Relaxed crystal structures

Ti2TaSb (Fm-3m), relaxed in r2SCAN:
{"group": "Fm-3m", "cell": {"a": 6.536}, "sites": [["Sb", "4a", 0, 0, 0], ["Ta", "4b", 0.5, 0.5, 0.5], ["Ti", "8c", 0.25, 0.25, 0.25]]}

Ti4MoSb (P-3m1), relaxed in r2SCAN:
{"group": "P-3m1", "cell": {"a": 4.598, "c": 5.647}, "sites": [["Sb", "1a", 0, 0, 0], ["Mo", "1b", 0, 0, 0.5], ["Ti", "2d", "1/3", "2/3", 0.2046], ["Ti", "2d", "1/3", "2/3", 0.6764]]}

Zr4MoSb (P-3m1), relaxed in r2SCAN:
{"group": "P-3m1", "cell": {"a": 4.891, "c": 6.067}, "sites": [["Sb", "1a", 0, 0, 0], ["Mo", "1b", 0, 0, 0.5], ["Zr", "2d", "1/3", "2/3", 0.1809], ["Zr", "2d", "1/3", "2/3", 0.6645]]}

Ti4MoSb (Cmmm), relaxed in r2SCAN:
{"group": "Cmmm", "cell": {"a": 4.466, "b": 10.312, "c": 4.457}, "sites": [["Sb", "2a", 0, 0, 0], ["Mo", "2c", 0.5, 0, 0.5], ["Ti", "4i", 0, 0.3361, 0], ["Ti", "4j", 0, 0.1662, 0.5]]}

Ti4MoSb (P3m1), relaxed in r2SCAN:
{"group": "P3m1", "cell": {"a": 4.584, "c": 5.634}, "sites": [["Sb", "1a", 0, 0, 0], ["Ti", "1b", "1/3", "2/3", 0.2101], ["Mo", "1c", "2/3", "1/3", 0.3321], ["Ti", "1a", 0, 0, 0.4955], ["Ti", "1b", "1/3", "2/3", 0.6799], ["Ti", "1c", "2/3", "1/3", 0.8133]]}

Ti3Ta2Sb (P-3m1), relaxed in r2SCAN:
{"group": "P-3m1", "cell": {"a": 4.662, "c": 5.679}, "sites": [["Sb", "1a", 0, 0, 0], ["Ti", "1b", 0, 0, 0.5], ["Ti", "2d", "1/3", "2/3", 0.1847], ["Ta", "2d", "1/3", "2/3", 0.6667]]}

PbSb (Pm-3m), relaxed in r2SCAN:
{"group": "Pm-3m", "cell": {"a": 3.891}, "sites": [["Pb", "1a", 0, 0, 0], ["Sb", "1b", 0.5, 0.5, 0.5]]}

Ti4WSb (Cmmm), relaxed in r2SCAN:
{"group": "Cmmm", "cell": {"a": 4.501, "b": 10.159, "c": 4.488}, "sites": [["Sb", "2a", 0, 0, 0], ["W", "2c", 0.5, 0, 0.5], ["Ti", "4i", 0, 0.3364, 0], ["Ti", "4j", 0, 0.1659, 0.5]]}

Ti4MoSb (P4/mmm), relaxed in r2SCAN:
{"group": "P4/mmm", "cell": {"a": 3.408, "c": 8.89}, "sites": [["Sb", "1a", 0, 0, 0], ["Mo", "1d", 0.5, 0.5, 0.5], ["Ti", "2h", 0.5, 0.5, 0.1687], ["Ti", "2g", 0, 0, 0.3416]]}

Ti3Ta2Sb (P4/mmm), relaxed in r2SCAN:
{"group": "P4/mmm", "cell": {"a": 3.45, "c": 9.034}, "sites": [["Sb", "1a", 0, 0, 0], ["Ti", "1d", 0.5, 0.5, 0.5], ["Ti", "2h", 0.5, 0.5, 0.1709], ["Ta", "2g", 0, 0, 0.3348]]}

Ti3Ta2Sb (P4/mmm), relaxed in PBEsol:
{"group": "P4/mmm", "cell": {"a": 3.399, "c": 9.033}, "sites": [["Sb", "1a", 0, 0, 0], ["Ti", "1d", 0.5, 0.5, 0.5], ["Ti", "2h", 0.5, 0.5, 0.1713], ["Ta", "2g", 0, 0, 0.3326]]}

HfTi2Ta2Sb (P4/mmm), relaxed in r2SCAN:
{"group": "P4/mmm", "cell": {"a": 3.461, "c": 9.345}, "sites": [["Sb", "1a", 0, 0, 0], ["Hf", "1d", 0.5, 0.5, 0.5], ["Ti", "2h", 0.5, 0.5, 0.1659], ["Ta", "2g", 0, 0, 0.3203]]}
